Relaxed point defects in RhBe4Ga (F-43m)

Each is one defect in a periodic cell, named by the atoms that it adds and removes. Nearby atoms may have rearranged, and its site needn't be the most stable one. Unless it was free, the lattice is the bulk crystal's, which may come from another functional.

One Rh vacancy (Be64Ga16Rh15), relaxed in r2SCAN:
95
Lattice="-6.1092 6.1092 -6.1092 6.1092 6.1092 -6.1092 6.1092 -6.1092 -6.1092" pbc="T T T"
Be 3.823 3.823 -14.513
Be 5.342 5.342 -14.517
Be 6.881 2.287 -12.984
Be 5.343 3.823 -12.99
Be 3.823 5.343 -12.99
Be 2.287 6.881 -12.984
Rh 3.065 3.065 -12.215
Be 3.811 0.768 -11.451
Be 5.338 2.287 -11.453
Be 0.768 3.811 -11.451
Be 2.287 5.338 -11.453
Be 9.909 0.79 -11.429
Be 6.875 3.823 -11.447
Be 3.823 6.875 -11.447
Be 0.79 9.909 -11.429
Ga 1.483 1.483 -10.736
Ga 7.638 1.522 -10.696
Ga 4.587 4.587 -10.69
Ga 1.522 7.638 -10.696
Be 0.79 -0.79 -9.909
Be 6.881 -0.766 -9.932
Be -0.79 0.79 -9.909
Be 5.338 0.766 -9.932
Be 3.814 2.286 -9.932
Be 2.286 3.814 -9.932
Be 0.766 5.338 -9.932
Be -0.766 6.881 -9.932
Rh 3.065 0.004 -9.153
Rh 9.153 -0.004 -9.153
Rh 6.113 3.044 -9.175
Rh 0.004 3.065 -9.153
Rh 3.044 6.113 -9.175
Rh -0.004 9.153 -9.153
Be 3.823 -2.295 -8.395
Be 5.343 -0.771 -8.396
Be 0.768 0.768 -8.407
Be 6.875 0.771 -8.396
Be 2.286 2.286 -8.404
Be 8.395 2.295 -8.395
Be -2.295 3.823 -8.395
Be 3.817 3.817 -8.402
Be -0.771 5.343 -8.396
Be 5.32 5.32 -8.419
Be 0.771 6.875 -8.396
Be 2.295 8.395 -8.395
Ga 1.522 -1.522 -7.638
Ga 7.631 -1.529 -7.631
Ga -1.522 1.522 -7.638
Ga 4.587 1.529 -7.631
Ga 1.529 4.587 -7.631
Ga -1.529 7.631 -7.631
Be 6.899 -3.799 -6.899
Be 5.342 -2.298 -6.877
Be 3.823 -0.771 -6.875
Be 2.287 0.766 -6.881
Be 0.766 2.287 -6.881
Be 6.877 2.298 -6.877
Be -0.771 3.823 -6.875
Be 5.32 3.799 -6.899
Be -2.298 5.342 -6.877
Be 3.799 5.32 -6.899
Be -3.799 6.899 -6.899
Be 2.298 6.877 -6.877
Rh 3.044 -3.044 -6.113
Rh 0 0 -6.109
Rh 6.109 0 -6.109
Rh -3.044 3.044 -6.113
Rh 3.044 3.044 -6.105
Rh 0 6.109 -6.109
Be 5.32 -3.799 -5.32
Be 2.287 -0.766 -5.338
Be 3.823 0.771 -5.343
Be -0.766 2.287 -5.338
Be 5.342 2.298 -5.342
Be 0.771 3.823 -5.343
Be -3.799 5.32 -5.32
Be 2.298 5.342 -5.342
Ga 4.587 -1.529 -4.587
Ga 1.522 1.522 -4.581
Ga -1.529 4.587 -4.587
Ga 4.627 4.627 -4.627
Be 3.817 -3.817 -3.817
Be 2.286 -2.286 -3.814
Be 0.768 -0.768 -3.811
Be -0.768 0.768 -3.811
Be -2.286 2.286 -3.814
Be 3.823 2.295 -3.823
Be -3.817 3.817 -3.817
Be 2.295 3.823 -3.823
Rh 3.065 -0.004 -3.065
Rh -0.004 3.065 -3.065
Be 0.79 0.79 -2.31
Be 2.293 2.293 -2.293
Ga 1.483 -1.483 -1.483
Ga -1.483 1.483 -1.483

One Ga vacancy (Be64Ga15Rh16), relaxed in r2SCAN:
95
Lattice="-6.1092 6.1092 -6.1092 6.1092 6.1092 -6.1092 6.1092 -6.1092 -6.1092" pbc="T T T"
Ga 4.592 4.587 -16.8
Be 2.287 2.29 -14.501
Be 3.822 3.826 -14.512
Be 5.352 5.351 -14.51
Be 2.303 8.403 -14.5
Ga 4.573 1.531 -13.713
Ga 7.625 4.576 -13.737
Be 6.868 2.286 -12.976
Be 5.335 3.82 -12.976
Be 3.822 5.341 -12.985
Be 2.291 6.874 -12.981
Be 0.77 8.404 -12.986
Be 2.275 0.797 -12.929
Be 0.783 2.279 -12.95
Rh 3.03 3.065 -12.266
Rh 0.006 0.012 -12.206
Rh 6.108 0.008 -12.211
Rh 6.103 6.104 -12.21
Be 2.291 5.319 -11.453
Be 0.768 9.941 -11.451
Be 2.275 -0.71 -11.421
Be 9.941 0.769 -11.449
Be -0.721 2.271 -11.436
Be 5.297 2.32 -11.409
Be 0.797 3.778 -11.437
Be 6.87 3.819 -11.441
Be 3.828 6.862 -11.447
Be 3.7 0.884 -11.335
Ga 4.573 -1.495 -10.687
Be 1.51 1.521 -10.698
Ga 7.622 1.533 -10.686
Ga 4.557 4.5 -10.665
Ga -1.514 4.579 -10.693
Ga 1.53 7.634 -10.694
Be 2.312 3.738 -9.971
Be 2.287 -2.283 -9.928
Be 6.868 -0.757 -9.932
Be 0.783 -0.731 -9.94
Be -0.721 0.783 -9.948
Be 5.297 0.809 -9.898
Be -2.267 2.291 -9.928
Be 0.779 5.325 -9.931
Be -0.764 6.877 -9.93
Be 5.342 6.862 -9.933
Rh 3.03 -0.048 -9.153
Rh 9.169 0.007 -9.169
Rh 0.01 3.045 -9.173
Rh -3.044 6.116 -9.161
Rh 3.055 6.118 -9.162
Rh 0 9.158 -9.165
Rh 6.179 3.075 -9.144
Be 2.312 2.248 -8.481
Be 3.822 -2.293 -8.393
Be 5.335 -0.758 -8.399
Be 0.797 0.781 -8.441
Be 6.87 0.778 -8.399
Be -2.277 3.828 -8.39
Be 3.823 3.797 -8.421
Be -0.761 5.348 -8.389
Be 5.347 5.329 -8.397
Be 0.768 6.871 -8.393
Be 2.289 8.392 -8.395
Ga 4.557 1.553 -7.718
Ga 1.55 4.554 -7.664
Ga 4.592 -4.582 -7.632
Ga 7.625 -1.518 -7.643
Ga -1.514 1.526 -7.639
Ga -4.562 4.606 -7.613
Be 5.352 -2.292 -6.867
Be 3.822 -0.766 -6.878
Be 2.291 0.765 -6.899
Be 0.779 2.287 -6.894
Be -0.761 3.829 -6.871
Be 5.347 3.821 -6.889
Be 3.826 5.337 -6.881
Be 2.288 6.873 -6.873
Be -2.288 5.369 -6.849
Rh 3.06 -3.06 -6.102
Rh 6.103 0.009 -6.115
Rh -3.044 3.057 -6.102
Rh 3.055 3.056 -6.1
Be 3.828 0.772 -5.357
Be 5.342 2.286 -5.356
Be 2.291 -0.762 -5.344
Be -0.764 2.288 -5.342
Be 0.768 3.825 -5.347
Be 2.288 5.346 -5.346
Ga 1.53 1.524 -4.585
Be 2.303 -2.282 -3.816
Be 0.77 -0.768 -3.814
Be -2.285 2.284 -3.819
Be 3.824 2.29 -3.825
Be 2.289 3.824 -3.826
Rh 0 3.054 -3.06
Be 0.768 0.767 -2.277
